Relaxed crystal structures

Mg2B (R-3m), relaxed in r2SCAN:
{"group": "R-3m", "cell": {"a": 3.141, "c": 33.131}, "sites": [["Mg", "6c", 0, 0, 0.0494], ["Mg", "6c", 0, 0, 0.2054], ["B", "6c", 0, 0, 0.3329]]}
